Relaxed crystal structures

Bi3CuO6 (P2/m), relaxed in r2SCAN+U+rVV10:
{"group": "P2/m", "cell": {"a": 3.94, "b": 5.551, "c": 6.727, "beta": 102.84}, "sites": [["Bi", "1a", 0, 0, 0], ["Bi", "2n", 0.3711, 0.5, 0.7252], ["Cu", "1c", 0, 0, 0.5], ["O", "2j", 0.5, 0.2642, 0], ["O", "4o", 0.0896, 0.2343, 0.3238]]}

Cu3VO4 (I-42m), relaxed in r2SCAN+U+rVV10:
{"group": "I-42m", "cell": {"a": 4.552, "c": 8.952}, "sites": [["V", "2a", 0, 0, 0], ["Cu", "2b", 0, 0, 0.5], ["Cu", "4d", 0, 0.5, 0.25], ["O", "8i", 0.221, 0.221, 0.112]]}

CuGaO2 (Pna21), relaxed in r2SCAN+U+rVV10:
{"group": "Pna2_1", "cell": {"a": 5.375, "b": 6.574, "c": 5.302}, "sites": [["Ga", "4a", 0.0817, 0.1233, 0], ["Cu", "4a", 0.4331, 0.1374, 0.5113], ["O", "4a", 0.4101, 0.1449, 0.9038], ["O", "4a", 0.0597, 0.0993, 0.3458]]}

CuInO2 (R-3m), relaxed in r2SCAN+U+rVV10:
{"group": "R-3m", "cell": {"a": 3.285, "c": 17.417}, "sites": [["Cu", "3a", 0, 0, 0], ["In", "3b", 0, 0, 0.5], ["O", "6c", 0, 0, 0.1057]]}

LiCu2VO4 (I-42m), relaxed in r2SCAN+U+rVV10:
{"group": "I-42m", "cell": {"a": 4.424, "c": 9.105}, "sites": [["V", "2a", 0, 0, 0], ["Li", "2b", 0, 0, 0.5], ["Cu", "4d", 0, 0.5, 0.25], ["O", "8i", 0.2285, 0.2285, 0.1078]]}

LiCu2AsO4 (I-42m), relaxed in r2SCAN+U+rVV10:
{"group": "I-42m", "cell": {"a": 4.368, "c": 9.473}, "sites": [["As", "2a", 0, 0, 0], ["Li", "2b", 0, 0, 0.5], ["Cu", "4d", 0, 0.5, 0.25], ["O", "8i", 0.2262, 0.2262, 0.1023]]}

NaCu2VO4 (I-42m), relaxed in r2SCAN+U+rVV10:
{"group": "I-42m", "cell": {"a": 4.93, "c": 7.994}, "sites": [["V", "2a", 0, 0, 0], ["Na", "2b", 0, 0, 0.5], ["Cu", "4d", 0, 0.5, 0.25], ["O", "8i", 0.204, 0.204, 0.1241]]}

LiCu5V2O8 (P-42m), relaxed in r2SCAN+U+rVV10:
{"group": "P-42m", "cell": {"a": 4.491, "c": 9.037}, "sites": [["V", "1a", 0, 0, 0], ["V", "1b", 0.5, 0.5, 0.5], ["Li", "1c", 0, 0, 0.5], ["Cu", "1d", 0.5, 0.5, 0], ["Cu", "4m", 0, 0.5, 0.2534], ["O", "4n", 0.2216, 0.2216, 0.113], ["O", "4n", 0.7269, 0.7269, 0.6072]]}

CuZnVO4 (R3), relaxed in r2SCAN+U+rVV10:
{"group": "R3", "cell": {"a": 14.357, "c": 9.478}, "sites": [["Cu", "9b", 0.0213, 0.2114, 0.0846], ["Zn", "9b", 0.0192, 0.2152, 0.4188], ["Zn", "9b", 0.9802, 0.7847, 0.919], ["Cu", "9b", 0.9814, 0.7915, 0.5819], ["V", "9b", 0.2119, 0.1956, 0.2542], ["V", "9b", 0.7891, 0.8048, 0.7549], ["O", "9b", 0.0996, 0.2102, 0.2595], ["O", "9b", 0.9001, 0.7881, 0.759], ["O", "9b", 0.3242, 0.3218, 0.2572], ["O", "9b", 0.6771, 0.6785, 0.7572], ["O", "9b", 0.2124, 0.1224, 0.3984], ["O", "9b", 0.7899, 0.8694, 0.6004], ["O", "9b", 0.2103, 0.1311, 0.1], ["O", "9b", 0.7904, 0.8777, 0.9]]}

Cu2MoO4 (R-3), relaxed in r2SCAN+U+rVV10:
{"group": "R-3", "cell": {"a": 14.67, "c": 9.234}, "sites": [["Cu", "18f", 0.0472, 0.2398, 0.1085], ["Cu", "18f", 0.0402, 0.2237, 0.3922], ["Mo", "18f", 0.2281, 0.1855, 0.2484], ["O", "18f", 0.1006, 0.1738, 0.242], ["O", "18f", 0.3211, 0.3237, 0.252], ["O", "18f", 0.2309, 0.121, 0.4114], ["O", "18f", 0.2403, 0.1237, 0.0884]]}

CuCoVO4 (R3), relaxed in r2SCAN+U+rVV10:
{"group": "R3", "cell": {"a": 14.394, "c": 9.483}, "sites": [["Cu", "9b", 0.0211, 0.2107, 0.0846], ["Co", "9b", 0.019, 0.2164, 0.4176], ["Co", "9b", 0.9805, 0.7838, 0.9171], ["Cu", "9b", 0.9811, 0.7912, 0.5826], ["V", "9b", 0.2116, 0.1951, 0.2538], ["V", "9b", 0.7885, 0.8055, 0.7543], ["O", "9b", 0.0988, 0.2083, 0.2584], ["O", "9b", 0.8984, 0.7875, 0.7575], ["O", "9b", 0.323, 0.3218, 0.2573], ["O", "9b", 0.6764, 0.6795, 0.757], ["O", "9b", 0.2123, 0.1225, 0.3983], ["O", "9b", 0.7888, 0.8696, 0.5998], ["O", "9b", 0.2116, 0.1317, 0.0996], ["O", "9b", 0.7914, 0.8785, 0.8998]]}

CuZnVO4 (I212121), relaxed in r2SCAN+U+rVV10:
{"group": "I2_12_12_1", "cell": {"a": 7.317, "b": 7.051, "c": 6.649}, "sites": [["Cu", "4a", 0.8655, 0, 0.25], ["Zn", "4b", 0.25, 0.8856, 0], ["V", "4c", 0, 0.25, 0.874], ["O", "8d", 0.3087, 0.2776, 0.2744], ["O", "8d", 0.5368, 0.5507, 0.5201]]}

CuCoVO4 (Imma), relaxed in r2SCAN+U+rVV10:
{"group": "Imma", "cell": {"a": 5.801, "b": 6.136, "c": 8.239}, "sites": [["Co", "4a", 0, 0, 0], ["Cu", "4d", 0.25, 0.25, 0.75], ["V", "4e", 0, 0.25, 0.3766], ["O", "8h", 0, 0.0245, 0.256], ["O", "8i", 0.2474, 0.25, 0.0019]]}
